Relaxed point defects in ZrTa2C3 (C2/m)

Each is one defect in a periodic cell, named by the atoms that it adds and removes. Nearby atoms may have rearranged, and its site needn't be the most stable one. Unless it was free, the lattice is the bulk crystal's, which may come from another functional.

Cu in place of one Zr atom (C36CuTa24Zr11), relaxed in PBEsol:
72
Lattice="0 9.5546 0 8.2758 -4.7773 -0.0032 3.6781 0 -10.4288" pbc="T T T"
Zr 6.442 6.367 -10.426
C 10.107 -3.232 -9.09
C 7.346 -1.572 -9.089
C 4.644 -0.015 -9.059
C 10.15 -0.007 -9.079
C 7.337 1.558 -9.088
C 4.595 3.227 -9.056
C 10.099 3.207 -9.089
C 7.388 4.77 -9.078
C 4.581 6.341 -9.088
Ta 2.784 0.008 -7.857
Ta 5.493 1.577 -7.863
Ta 2.771 3.131 -7.851
Ta 8.264 -3.179 -7.8
Ta 8.273 -0.01 -7.827
Ta 8.275 3.176 -7.824
Ta 5.525 4.783 -7.803
Ta 2.76 6.381 -7.823
Ta 5.53 7.924 -7.799
C 9.218 -1.573 -6.566
C 6.409 -0.008 -6.574
C 3.691 1.558 -6.57
C 9.215 1.56 -6.568
C 6.454 3.208 -6.569
C 3.641 4.775 -6.575
C 9.162 4.77 -6.574
C 6.454 6.334 -6.555
C 3.693 7.981 -6.562
Zr 7.359 -1.602 -5.2
Ta 4.599 0.007 -5.24
Zr 1.839 1.581 -5.214
Zr 7.352 1.589 -5.232
Zr 4.595 3.175 -5.232
Ta 1.839 4.766 -5.214
Ta 7.354 4.784 -5.192
Zr 4.602 6.366 -5.2
Zr 1.839 7.963 -5.214
C 8.263 -3.219 -3.862
C 5.5 -1.57 -3.863
C 2.791 -0.007 -3.858
C 8.313 -0.003 -3.857
C 5.5 1.557 -3.877
C 2.736 3.204 -3.866
C 8.261 3.203 -3.87
C 5.545 4.77 -3.858
C 2.739 6.337 -3.864
Ta 9.17 -4.77 -2.575
Ta 6.461 -3.2 -2.569
Ta 9.182 -1.646 -2.581
Ta 6.429 0.006 -2.629
Ta 3.69 1.598 -2.632
Ta 9.193 1.604 -2.609
Ta 6.424 3.146 -2.633
Ta 3.681 4.767 -2.605
Ta 3.679 7.953 -2.608
C 7.359 -1.551 -1.376
C 4.566 -0.007 -1.354
C 1.803 4.77 -1.353
C 7.31 4.762 -1.373
C 1.846 1.545 -1.342
C 7.373 1.564 -1.344
C 4.608 3.205 -1.343
C 4.617 6.335 -1.344
C 1.855 7.984 -1.343
Zr 5.546 -1.617 -0.003
Ta 2.721 0.009 0
Zr 5.512 1.59 -0.006
Cu 0 2.032 0
Zr 2.73 3.16 -0.001
Ta 0 4.782 0
Ta 5.555 4.787 -0.003
Zr 0 8.012 0

Cu in place of one Ta atom (C36CuTa23Zr12), relaxed in PBEsol:
72
Lattice="0 9.5546 0 8.2758 -4.7773 -0.0032 3.6781 0 -10.4288" pbc="T T T"
Zr 9.222 -1.576 -10.429
Ta 6.437 0 -10.423
Zr 9.222 1.576 -10.429
C 10.099 -3.208 -9.089
C 7.341 -1.566 -9.091
C 4.628 0 -9.076
C 7.341 1.566 -9.091
C 10.099 3.208 -9.089
C 7.384 4.777 -9.077
C 10.096 0 -9.018
C 4.6 3.174 -9.031
C 4.6 6.381 -9.031
Ta 5.486 4.777 -7.852
Ta 8.272 -3.167 -7.826
Ta 5.53 -1.581 -7.793
Ta 11.04 -1.582 -7.843
Ta 2.762 0 -7.821
Ta 8.246 0 -7.791
Ta 5.53 1.581 -7.793
Ta 11.04 1.582 -7.843
Ta 8.272 3.167 -7.826
C 9.21 -1.568 -6.557
C 6.407 0 -6.557
C 3.692 1.558 -6.558
C 9.21 1.568 -6.557
C 6.456 3.21 -6.566
C 3.641 4.777 -6.574
C 9.168 4.777 -6.584
C 6.456 6.344 -6.566
C 3.692 7.997 -6.558
Zr 7.357 -1.59 -5.196
Ta 4.603 0 -5.192
Zr 1.839 1.594 -5.214
Zr 7.357 1.59 -5.196
Zr 4.597 3.188 -5.236
Ta 1.839 4.777 -5.214
Ta 7.351 4.777 -5.24
Zr 4.597 6.367 -5.236
Zr 1.839 7.961 -5.214
C 8.262 -3.219 -3.874
C 5.498 -1.567 -3.866
C 8.313 0 -3.858
C 5.498 1.567 -3.866
C 2.744 3.209 -3.875
C 8.262 3.219 -3.874
C 5.547 4.777 -3.875
C 2.744 6.346 -3.875
C 2.786 0 -3.848
Ta 6.468 0 -2.58
Ta 3.682 1.61 -2.606
Ta 0.914 3.196 -2.589
Ta 6.424 3.196 -2.639
Ta 3.708 4.777 -2.64
Ta 9.191 4.777 -2.611
Ta 0.914 6.359 -2.589
Ta 6.424 6.359 -2.639
Ta 3.682 7.944 -2.606
C 7.354 -1.603 -1.401
C 4.57 0 -1.355
C 7.354 1.603 -1.401
C 1.858 4.777 -1.414
C 7.326 4.777 -1.356
C 1.855 1.569 -1.343
C 4.613 3.211 -1.341
C 4.613 6.344 -1.341
C 1.855 7.986 -1.343
Zr 0 1.62 0
Zr 2.732 3.201 -0.003
Cu 0 4.777 0
Ta 5.516 4.777 -0.009
Zr 2.732 6.354 -0.003
Zr 0 7.935 0

Cu in place of one C atom (C35CuTa24Zr12), relaxed in PBEsol:
72
Lattice="0 9.5546 0 8.2758 -4.7773 -0.0032 3.6781 0 -10.4288" pbc="T T T"
Zr 9.193 -1.601 -10.423
Zr 9.193 1.601 -10.423
Zr 6.433 3.169 -10.422
Ta 3.699 4.777 -10.405
Ta 9.222 4.777 -10.423
Zr 6.433 6.385 -10.422
C 10.091 -3.208 -9.086
C 7.344 -1.569 -9.092
Cu 4.647 0 -9.073
C 10.151 0 -9.064
C 7.344 1.569 -9.092
C 4.585 3.22 -9.083
C 10.091 3.208 -9.086
C 7.385 4.777 -9.073
C 4.585 6.335 -9.083
Ta 8.285 -3.152 -7.834
Ta 8.23 0 -7.825
Ta 2.768 3.136 -7.824
Ta 8.285 3.152 -7.834
Ta 5.487 4.777 -7.829
Ta 2.768 6.418 -7.824
Ta 5.586 1.751 -7.724
Ta 10.862 4.777 -7.732
Ta 5.586 7.803 -7.724
C 9.213 -1.556 -6.562
C 6.409 0 -6.565
C 3.687 1.57 -6.554
C 9.213 1.556 -6.562
C 3.636 4.777 -6.572
C 3.687 7.984 -6.554
C 6.462 3.234 -6.533
C 9.135 4.777 -6.547
C 6.462 6.32 -6.533
Ta 4.6 0 -5.282
Zr 7.362 -1.583 -5.2
Ta 10.117 0 -5.239
Zr 1.841 1.599 -5.193
Zr 7.362 1.583 -5.2
Zr 4.585 3.188 -5.189
Ta 7.358 4.777 -5.229
Zr 4.585 6.367 -5.189
Zr 1.841 7.956 -5.193
C 8.258 -3.212 -3.867
C 5.503 -1.564 -3.874
C 2.794 0 -3.859
C 8.312 0 -3.862
C 5.503 1.564 -3.874
C 2.74 3.217 -3.873
C 8.258 3.212 -3.867
C 5.544 4.777 -3.856
C 2.74 6.337 -3.873
Ta 0.909 0 -2.576
Ta 6.427 0 -2.612
Ta 3.673 1.61 -2.629
Ta 0.939 3.171 -2.618
Ta 6.433 3.196 -2.613
Ta 3.668 4.777 -2.599
Ta 0.939 6.384 -2.618
Ta 6.433 6.358 -2.613
Ta 3.673 7.944 -2.629
C 7.367 -1.549 -1.361
C 4.602 0 -1.386
C 7.367 1.549 -1.361
C 1.862 1.575 -1.359
C 1.814 4.777 -1.356
C 7.319 4.777 -1.367
C 1.862 7.979 -1.359
C 4.612 3.216 -1.35
C 4.612 6.338 -1.35
Zr 8.218 -3.098 -0.09
Ta 2.899 0 -0.143
Zr 8.218 3.098 -0.09
